Relaxed point defects in NaTa7Nb2C9 (P4/mmm)

Each is one defect in a periodic cell, named by the atoms that it adds and removes. Nearby atoms may have rearranged, and its site needn't be the most stable one. Unless it was free, the lattice is the bulk crystal's, which may come from another functional.

One interstitial He atom (C45HeNa5Nb10Ta35), relaxed in r2SCAN with the lattice free:
96
Lattice="6.2983 -3.1492 0.0002 9.4475 3.1492 0.0002 18.8955 6.298 23.1826" pbc="T T T"
He 7.861 -1.579 0.013
Na 3.21 -0.132 0.013
Na 12.582 -0.003 0.013
Na 6.21 0.125 0.013
Na 9.562 0.072 0.013
Na 9.305 3.072 0.013
C 6.293 -0.012 2.561
C 9.425 -0.011 2.561
C 12.583 -0.003 2.565
C 15.741 0.006 2.561
C 12.574 3.155 2.561
Ta 7.859 -1.577 2.845
Ta 10.996 -1.57 2.779
Ta 7.851 1.56 2.779
Ta 11.016 1.584 2.779
Ta 14.169 1.564 2.78
C 11.001 -1.574 4.861
Nb 9.454 0.01 4.936
Nb 12.583 -0.002 4.928
C 7.856 1.564 4.861
C 11.011 1.579 4.861
C 14.165 1.569 4.861
C 17.306 1.572 4.887
Nb 9.412 3.134 4.936
Nb 12.595 3.125 4.936
Nb 15.719 3.168 4.937
Ta 7.857 1.575 7.094
Ta 11.009 1.569 7.094
Ta 14.154 1.571 7.094
Ta 17.306 1.572 7.096
Ta 20.458 1.573 7.094
C 12.583 -0.003 7.168
C 15.734 -0.002 7.168
C 12.581 3.148 7.168
C 15.733 3.145 7.168
C 18.879 3.145 7.168
C 11.008 1.572 9.345
C 14.157 1.572 9.346
C 17.306 1.572 9.349
C 20.455 1.571 9.346
C 17.307 4.721 9.346
Ta 15.731 -0.004 9.406
Ta 12.583 3.146 9.406
Ta 15.731 3.147 9.406
Ta 18.881 3.147 9.406
Ta 22.03 3.146 9.409
Ta 14.157 1.572 11.604
Ta 17.306 1.572 11.604
Ta 20.456 1.572 11.605
C 12.583 3.146 11.604
C 15.731 3.146 11.604
C 18.881 3.146 11.604
C 22.03 3.146 11.605
C 25.179 3.146 11.605
Ta 17.306 4.721 11.604
Ta 20.455 4.721 11.605
Ta 12.583 3.146 13.803
Ta 15.731 3.146 13.803
Ta 18.881 3.147 13.803
Ta 22.03 3.146 13.8
Ta 25.179 3.146 13.803
C 17.306 1.572 13.86
C 20.455 1.571 13.863
C 17.307 4.721 13.863
C 20.455 4.721 13.863
C 23.605 4.721 13.863
C 15.733 3.144 16.041
C 18.879 3.145 16.041
C 22.03 3.146 16.041
C 25.181 3.147 16.041
C 22.029 6.297 16.041
Ta 20.458 1.573 16.115
Ta 17.305 4.723 16.115
Ta 20.457 4.718 16.115
Ta 23.602 4.719 16.115
Ta 26.754 4.721 16.114
Nb 22.03 3.146 18.281
Nb 18.902 3.159 18.273
C 17.303 4.713 18.348
C 20.458 4.728 18.348
C 23.612 4.718 18.348
C 26.754 4.72 18.322
C 29.896 4.723 18.348
Nb 18.86 6.282 18.272
Nb 22.043 6.274 18.273
Nb 25.166 6.316 18.273
Ta 20.463 4.733 20.43
Ta 23.616 4.713 20.43
Ta 26.754 4.721 20.365
Ta 29.891 4.729 20.43
Ta 26.746 7.858 20.43
C 22.03 3.146 20.644
C 25.188 3.155 20.648
C 22.022 6.304 20.649
C 25.188 6.287 20.648
C 28.319 6.287 20.649
